Relaxed crystal structures

WOF4 (I4), relaxed in r2SCAN+rVV10:
{"group": "I4", "cell": {"a": 6.317, "c": 3.955}, "sites": [["W", "2a", 0, 0, 0], ["O", "2a", 0, 0, 0.4346], ["F", "8c", 0.0857, 0.2746, 0.9186]]}

SrWO4 (P4/nbm), relaxed in r2SCAN+rVV10:
{"group": "P4/nbm", "origin": 2, "cell": {"a": 5.81, "c": 5.075}, "sites": [["Sr", "2a", 0.25, 0.25, 0], ["W", "2d", 0.75, 0.25, 0.5], ["O", "8m", 0.081, 0.919, 0.2773]]}
